Relaxed structures from a DFT study of the aqueous equilibrium C6H11N3O2²⁺ ⇌ C6H10N3O2⁺ + H⁺; ligand, in any protonation state: L-histidinate

They can include metastable forms and fragments. Learned potentials proposed many of the starting structures.

A dissolved species (6 C, 11 H, 3 N and 2 O atoms, charge +2, singlet), relaxed in B3LYP-D4 in a continuum of water:
22
pbc="F F F"
N 1.914 0.731 -0.989
C 1.151 1.219 0.193
C -0.36 1.297 -0.103
C -1.031 -0.018 -0.327
C -1.313 -0.695 -1.486
N -1.92 -1.878 -1.12
C -2.018 -1.945 0.208
N -1.483 -0.83 0.704
C 1.516 0.349 1.391
O 0.903 0.752 2.491
O 2.276 -0.594 1.323
H 1.66 -0.234 -1.251
H 2.929 0.739 -0.814
H 1.507 2.238 0.402
H -0.834 1.823 0.737
H -0.495 1.922 -0.996
H -1.136 -0.428 -2.523
H -2.458 -2.758 0.781
H -2.256 -2.598 -1.761
H 1.736 1.333 -1.806
H -1.437 -0.608 1.7
H 1.147 0.181 3.246

A dissolved species (6 C, 11 H, 3 N and 2 O atoms, charge +2, singlet), relaxed in B3LYP-D4 in a continuum of water:
22
pbc="F F F"
N -1.817 1.03 -0.617
C -0.813 0.288 -1.435
C 0.625 0.686 -1.06
C 1.04 0.338 0.332
C 1.051 1.094 1.476
N 1.509 0.279 2.489
C 1.775 -0.936 2.008
N 1.495 -0.918 0.705
C -1.056 -1.219 -1.392
O -2.217 -1.548 -0.846
O -0.255 -2.008 -1.844
H -1.671 2.046 -0.707
H -1.761 0.798 0.387
H -0.984 0.59 -2.48
H 0.721 1.771 -1.197
H 1.296 0.205 -1.785
H 0.78 2.132 1.642
H 2.156 -1.784 2.572
H -2.781 0.833 -0.924
H 1.637 0.554 3.464
H 1.614 -1.716 0.079
H -2.345 -2.517 -0.866

A dissolved species (6 C, 11 H, 3 N and 2 O atoms, charge +2, singlet), relaxed in B3LYP-D4 in a continuum of water:
22
pbc="F F F"
N 0.135 -2.819 -0.615
C -0.162 -1.361 -0.605
C 0.286 -0.764 0.747
C -0.106 0.662 0.94
C -1.307 1.223 1.292
N -1.119 2.589 1.305
C 0.142 2.877 0.981
N 0.767 1.721 0.758
C 0.53 -0.731 -1.808
O 0.076 0.489 -2.049
O 1.397 -1.289 -2.445
H 1.147 -3.006 -0.541
H -0.331 -3.29 0.175
H -1.249 -1.249 -0.721
H 1.376 -0.868 0.849
H -0.185 -1.367 1.537
H -2.263 0.766 1.528
H 0.582 3.869 0.92
H -0.198 -3.269 -1.48
H -1.828 3.285 1.539
H 1.749 1.64 0.491
H 0.561 0.891 -2.796

A dissolved species (6 C, 11 H, 3 N and 2 O atoms, charge +2, singlet), relaxed in B3LYP-D4 in a continuum of water:
22
pbc="F F F"
N 1.923 0.622 1.058
C 1.16 1.226 -0.069
C 0.753 0.163 -1.109
C -0.245 -0.841 -0.633
C -0.075 -2.094 -0.103
N -1.333 -2.577 0.191
C -2.254 -1.672 -0.138
N -1.613 -0.614 -0.636
C -0.009 2.013 0.512
O -0.699 2.629 -0.434
O -0.262 2.054 1.697
H 2.753 0.123 0.706
H 1.359 -0.051 1.6
H 1.834 1.942 -0.563
H 1.664 -0.363 -1.427
H 0.362 0.695 -1.988
H 0.827 -2.67 0.079
H -3.331 -1.778 -0.027
H -1.539 -3.492 0.594
H -2.076 0.227 -0.985
H -1.45 3.118 -0.043
H 2.252 1.341 1.718

A dissolved species (6 C, 11 H, 3 N and 2 O atoms, charge +2, singlet), relaxed in B3LYP-D4 in a continuum of water:
22
pbc="F F F"
N -1.56 0.375 -1.514
C -0.765 1.33 -0.686
C -0.733 0.905 0.793
C -0.008 -0.369 1.076
C -0.47 -1.653 1.21
N 0.629 -2.45 1.451
C 1.734 -1.705 1.469
N 1.368 -0.444 1.241
C 0.624 1.563 -1.273
O 0.789 1.016 -2.468
O 1.465 2.205 -0.683
H -2.51 0.271 -1.126
H -1.661 0.704 -2.484
H -1.288 2.297 -0.747
H -0.279 1.73 1.359
H -1.772 0.808 1.137
H -1.479 -2.051 1.159
H 2.748 -2.059 1.643
H -1.137 -0.566 -1.552
H 0.61 -3.46 1.602
H 2.014 0.347 1.209
H 1.683 1.207 -2.816

A dissolved species (6 C, 11 H, 3 N and 2 O atoms, charge +2, singlet), relaxed in B3LYP-D4 in a continuum of water:
22
pbc="F F F"
N 2.027 1.648 -1.227
C 0.85 0.781 -0.948
C 0.972 0.205 0.481
C -0.054 -0.829 0.804
C -0.127 -2.155 0.465
N -1.297 -2.64 1.008
C -1.931 -1.667 1.663
N -1.191 -0.565 1.549
C -0.408 1.612 -1.162
O -1.491 0.854 -1.228
O -0.4 2.822 -1.245
H 2.002 2.026 -2.185
H 2.075 2.451 -0.582
H 0.866 -0.036 -1.683
H 0.921 1.026 1.212
H 1.968 -0.255 0.559
H 0.55 -2.779 -0.111
H -2.874 -1.757 2.197
H -1.437 0.339 1.954
H 2.903 1.114 -1.13
H -1.633 -3.602 0.935
H -2.29 1.408 -1.325

A dissolved species with 12 outer waters (6 C, 35 H, 3 N and 14 O atoms, charge +2, singlet), relaxed in B3LYP-D4 in a continuum of water:
58
pbc="F F F"
N -0.642 1.006 -1.092
C 0.389 0.377 -1.947
C 1.815 0.772 -1.498
C 2.117 0.476 -0.066
C 2.072 1.3 1.031
N 2.376 0.531 2.131
C 2.594 -0.724 1.739
N 2.447 -0.781 0.415
C 0.215 -1.136 -2.02
O -0.638 -1.631 -1.175
O 0.887 -1.786 -2.817
H -0.512 2.048 -1.055
H -0.637 0.653 -0.112
H 0.248 0.756 -2.969
H 1.926 1.853 -1.658
H 2.53 0.265 -2.16
H 1.84 2.359 1.108
H 2.855 -1.558 2.386
H -1.596 0.83 -1.469
H 2.368 0.861 3.125
H 2.582 -1.65 -0.152
H -0.7 -2.671 -1.169
O -2.625 3.782 0.819
H -3.013 2.863 0.798
H -3.371 4.394 0.729
O -0.606 1.567 3.896
H -0.763 2.505 3.595
H -1.292 1.391 4.558
O -0.935 4.063 2.949
H -1.593 4.015 2.212
H -1.309 4.69 3.587
O -1.1 0.126 1.608
H -0.881 0.597 2.45
H -1.026 -0.82 1.804
O 0.783 -5.791 -2.226
H 1.671 -5.816 -1.839
H 0.876 -5.259 -3.056
O -0.935 -4.134 -0.976
H -0.265 -4.75 -1.382
H -0.952 -4.351 -0.031
O -0.454 3.788 -0.853
H -0.635 4.262 -1.678
H -1.269 3.897 -0.305
O 2.79 -3.094 -1.116
H 2.154 -2.908 -1.832
H 2.436 -3.88 -0.672
O -3.335 0.559 -1.961
H -3.584 -0.333 -2.248
H -3.736 1.158 -2.61
O -3.515 1.236 0.782
H -2.718 0.763 1.116
H -3.571 0.979 -0.162
O 0.748 -4.117 -4.37
H 1.523 -4.079 -4.952
H 0.77 -3.281 -3.859
O 2.011 1.482 4.693
H 1.032 1.509 4.551
H 2.15 0.841 5.407

A dissolved species with 12 outer waters (6 C, 35 H, 3 N and 14 O atoms, charge +2, singlet), relaxed in B3LYP-D4 in a continuum of water:
58
pbc="F F F"
N -0.46 1.031 -1.112
C 0.528 0.473 -2.062
C 1.974 0.786 -1.618
C 2.245 0.525 -0.174
C 2.25 1.407 0.878
N 2.48 0.677 2.021
C 2.602 -0.61 1.7
N 2.47 -0.725 0.377
C 0.28 -1.015 -2.302
O -0.832 -1.456 -1.777
O 1.074 -1.681 -2.952
H -0.254 2.025 -0.87
H -0.496 0.49 -0.215
H 0.368 0.961 -3.035
H 2.156 1.853 -1.804
H 2.66 0.217 -2.26
H 2.101 2.482 0.895
H 2.78 -1.428 2.393
H -1.424 1.026 -1.504
H 2.464 1.056 2.995
H 2.51 -1.646 -0.099
H -0.957 -2.469 -1.832
O -1.141 -4.01 -1.584
H -0.333 -4.402 -1.994
H -1.904 -4.434 -2.007
O -1.848 2.777 2.073
H -1.318 3.133 1.326
H -2.448 2.117 1.662
O -0.089 -3.142 0.997
H -0.623 -3.495 0.26
H 0.834 -3.257 0.681
O -0.505 3.695 -0.215
H 0.129 4.427 -0.235
H -1.278 3.975 -0.771
O 1.355 -4.377 -2.562
H 1.751 -4.916 -3.263
H 1.281 -3.46 -2.916
O -3.269 0.61 0.928
H -3.988 0.171 1.407
H -2.464 0.045 1.053
O -0.808 -0.496 1.248
H -0.521 -1.441 1.206
H -0.576 -0.146 2.134
O -2.777 4.076 -1.649
H -3.018 3.123 -1.739
H -2.676 4.399 -2.557
O -0.522 0.998 3.636
H -1.169 0.73 4.306
H -0.974 1.714 3.112
O 2.439 -3.44 -0.223
H 2.179 -3.89 -1.062
H 3.165 -3.962 0.151
O -3.228 1.353 -1.671
H -3.816 0.862 -2.264
H -3.42 1.031 -0.754
O 1.967 1.607 4.567
H 2.082 2.556 4.727
H 1.009 1.489 4.347

A dissolved species with 12 outer waters (6 C, 35 H, 3 N and 14 O atoms, charge +2, singlet), relaxed in B3LYP-D4 in a continuum of water:
58
pbc="F F F"
N -1.77 1.758 -1.223
C -0.514 1.669 -2.008
C 0.622 2.489 -1.349
C 1.012 2.017 0.013
C 0.595 2.434 1.253
N 1.188 1.608 2.18
C 1.942 0.71 1.545
N 1.855 0.941 0.236
C -0.087 0.221 -2.239
O -0.571 -0.629 -1.382
O 0.697 -0.055 -3.141
H -2.09 2.753 -1.167
H -1.666 1.4 -0.258
H -0.716 2.107 -2.994
H 0.288 3.533 -1.282
H 1.488 2.462 -2.027
H -0.08 3.237 1.537
H 2.533 -0.072 2.016
H -2.535 1.185 -1.659
H 1.021 1.606 3.212
H 2.37 0.393 -0.494
H -0.252 -1.633 -1.512
O 5.544 0.173 -2.65
H 6.224 -0.51 -2.533
H 5.907 0.957 -2.209
O 3.106 -0.597 -1.681
H 3.985 -0.314 -2.036
H 2.466 -0.512 -2.413
O -0.967 -0.782 3.731
H -1.633 -1.249 4.258
H -0.462 -1.489 3.249
O 0.068 -3.036 -1.523
H -0.531 -3.39 -0.822
H 0.991 -3.121 -1.166
O -1.674 -3.616 0.507
H -2.43 -2.996 0.359
H -2.065 -4.484 0.69
O 0.319 -2.595 2.164
H 0.898 -2.109 1.556
H -0.389 -2.972 1.589
O -3.543 -1.626 0.072
H -2.99 -0.973 0.576
H -4.369 -1.712 0.571
O 0.499 1.248 4.829
H 1.201 0.93 5.415
H -0.018 0.445 4.572
O 2.639 -3.087 -0.646
H 2.707 -3.037 0.32
H 2.903 -2.192 -0.973
O -1.742 0.052 1.197
H -1.008 -0.356 0.707
H -1.549 -0.136 2.144
O -3.8 0.04 -2.156
H -3.763 -0.623 -1.426
H -3.549 -0.45 -2.954
O -2.548 4.468 -1.124
H -2.25 4.902 -0.31
H -3.507 4.615 -1.141
